Relaxed structures: P4/nmm InBi(001) on P63/mmc Ru(0001)

4 cells of InBi(001) on 15 of Ru(0001), with [010] along [7-5-20]; the film is strained by +1.9% and −2.0% in the plane and +0.3% along its normal. The learned potential PET-MAD placed the film on the substrate, for up to three pairs of terminations. DFT then relaxed up to 6 Å on each side of the interface, with the rest of the substrate held and the rest of the film rigid, and the same atoms of each slab alone.

The interface (24 Bi, 24 In and 90 Ru atoms), relaxed in r2SCAN+rVV10:
138
Lattice="-2.6992 9.3502 0 -9.4471 -2.3375 0 0 0 40.32" pbc="T T F"
Ru -9.446 -0.78 6.921
Ru -6.747 -0.78 6.921
Ru -4.048 -0.78 6.921
Ru -8.097 1.557 6.921
Ru -5.397 1.557 6.921
Ru -2.698 1.557 6.921
Ru -9.446 3.895 6.921
Ru -6.747 3.895 6.921
Ru -4.048 3.895 6.921
Ru -1.349 3.895 6.921
Ru -10.796 6.232 6.921
Ru -8.097 6.232 6.921
Ru -5.397 6.232 6.921
Ru -2.698 6.232 6.921
Ru -4.048 8.57 6.921
Ru -8.097 -1.558 8.973
Ru -9.447 0.78 8.973
Ru -6.748 0.78 8.973
Ru -4.049 0.779 8.973
Ru -1.349 0.78 8.973
Ru -10.796 3.117 8.973
Ru -8.097 3.117 8.973
Ru -5.398 3.117 8.973
Ru -2.699 3.117 8.973
Ru -9.447 5.455 8.973
Ru -6.748 5.455 8.973
Ru -4.049 5.455 8.973
Ru -8.097 7.792 8.973
Ru -5.398 7.792 8.973
Ru -2.699 7.792 8.973
Ru -9.448 -0.78 11.124
Ru -6.749 -0.78 11.124
Ru -4.049 -0.78 11.124
Ru -8.098 1.557 11.124
Ru -5.399 1.557 11.124
Ru -2.7 1.557 11.124
Ru -9.448 3.895 11.124
Ru -6.749 3.895 11.124
Ru -4.049 3.895 11.124
Ru -1.35 3.895 11.124
Ru -10.797 6.232 11.124
Ru -8.098 6.232 11.124
Ru -5.399 6.232 11.124
Ru -2.7 6.232 11.124
Ru -4.049 8.57 11.124
Ru -8.098 -1.563 13.26
Ru -9.438 0.771 13.279
Ru -6.748 0.765 13.285
Ru -4.045 0.772 13.268
Ru -1.346 0.768 13.277
Ru -10.79 3.104 13.272
Ru -8.1 3.104 13.276
Ru -5.399 3.109 13.277
Ru -2.702 3.111 13.279
Ru -9.439 5.447 13.272
Ru -6.746 5.442 13.276
Ru -4.049 5.446 13.266
Ru -8.097 7.783 13.281
Ru -5.4 7.791 13.271
Ru -2.7 7.786 13.277
Ru -9.457 -0.792 15.403
Ru -6.762 -0.794 15.399
Ru -4.066 -0.781 15.398
Ru -8.101 1.551 15.412
Ru -5.408 1.552 15.399
Ru -2.703 1.554 15.391
Ru -9.462 3.889 15.39
Ru -6.768 3.89 15.405
Ru -4.07 3.904 15.389
Ru -1.351 3.885 15.394
Ru -10.799 6.228 15.375
Ru -8.098 6.228 15.405
Ru -5.403 6.237 15.383
Ru -2.704 6.217 15.379
Ru -4.065 8.564 15.397
Ru -8.113 -1.591 17.401
Ru -4.048 0.784 17.402
Ru -10.81 3.097 17.421
Ru -6.734 5.457 17.442
Ru -4.057 5.461 17.427
Ru -2.689 7.763 17.447
Ru -9.464 0.761 17.461
Ru -6.746 0.768 17.497
Ru -1.353 0.781 17.501
Ru -8.117 3.097 17.451
Ru -5.422 3.11 17.465
Ru -2.714 3.119 17.45
Ru -9.457 5.435 17.468
Ru -8.107 7.79 17.509
Ru -5.412 7.784 17.46
In -4.191 4.147 19.741
In -10.693 4.377 19.747
In -7.605 -0.898 19.834
In -4.606 -0.015 19.807
Bi -6.939 2.416 19.817
Bi -1.427 2.502 19.787
Bi -7.916 6.066 19.814
Bi -4.033 8.319 19.783
In -9.024 1.453 22.134
In -5.849 7.048 22.242
In -1.462 0.777 22.604
Bi -10.793 3.842 22.599
Bi -4.174 4.592 22.599
Bi -7.931 -1.256 22.726
Bi -4.422 0.349 22.689
In -7.501 4.258 22.752
Bi -6.806 1.909 24.83
Bi -2.083 3.078 24.83
Bi -8.156 6.584 24.83
Bi -3.432 7.753 24.83
In -6.132 -0.427 26.724
In -1.409 0.742 26.724
In -9.169 1.326 26.724
In -4.445 2.495 26.724
In -7.482 4.248 26.724
In -2.758 5.417 26.724
In -10.518 6.001 26.724
In -5.795 7.17 26.724
Bi -8.495 -1.013 28.618
Bi -3.771 0.156 28.618
Bi -9.844 3.662 28.618
Bi -5.121 4.831 28.618
Bi -6.812 1.913 29.951
Bi -2.089 3.082 29.951
Bi -8.162 6.589 29.951
Bi -3.438 7.757 29.951
In -6.123 -0.42 31.836
In -1.399 0.748 31.836
In -9.171 1.33 31.832
In -4.448 2.498 31.832
In -7.473 4.255 31.836
In -2.749 5.424 31.836
In -10.521 6.005 31.832
In -5.797 7.173 31.832
Bi -8.486 -1.004 33.63
Bi -3.763 0.164 33.63
Bi -9.836 3.671 33.63
Bi -5.112 4.839 33.63

The strained slab of P4/nmm InBi(001) alone (24 Bi and 24 In atoms), relaxed in r2SCAN+rVV10:
48
Lattice="-2.6992 9.3502 0 -9.4471 -2.3375 0 0 0 26.88" pbc="T T F"
Bi -6.811 2.006 6.514
Bi -2.086 3.173 6.514
Bi -8.159 6.679 6.515
Bi -3.437 7.85 6.515
In -6.136 -0.332 8.333
In -1.413 0.838 8.338
In -9.172 1.421 8.336
In -4.449 2.59 8.334
In -7.485 4.343 8.338
In -2.762 5.512 8.333
In -10.521 6.096 8.335
In -5.798 7.265 8.337
Bi -8.496 -0.917 10.271
Bi -3.776 0.252 10.271
Bi -9.85 3.757 10.271
Bi -5.122 4.926 10.271
Bi -6.812 2.005 11.541
Bi -2.088 3.174 11.541
Bi -8.161 6.681 11.541
Bi -3.438 7.849 11.541
In -6.138 -0.331 13.435
In -1.414 0.838 13.435
In -9.174 1.422 13.435
In -4.451 2.591 13.435
In -7.487 4.344 13.435
In -2.764 5.513 13.435
In -10.524 6.097 13.435
In -5.8 7.266 13.435
Bi -8.5 -0.917 15.329
Bi -3.776 0.252 15.329
Bi -9.85 3.759 15.329
Bi -5.126 4.927 15.329
Bi -6.818 2.01 16.662
Bi -2.094 3.178 16.662
Bi -8.167 6.685 16.662
Bi -3.444 7.853 16.662
In -6.128 -0.324 18.547
In -1.405 0.845 18.547
In -9.176 1.426 18.543
In -4.453 2.595 18.543
In -7.478 4.351 18.547
In -2.754 5.52 18.547
In -10.526 6.101 18.543
In -5.802 7.27 18.543
Bi -8.491 -0.908 20.341
Bi -3.768 0.261 20.341
Bi -9.841 3.767 20.341
Bi -5.117 4.936 20.341
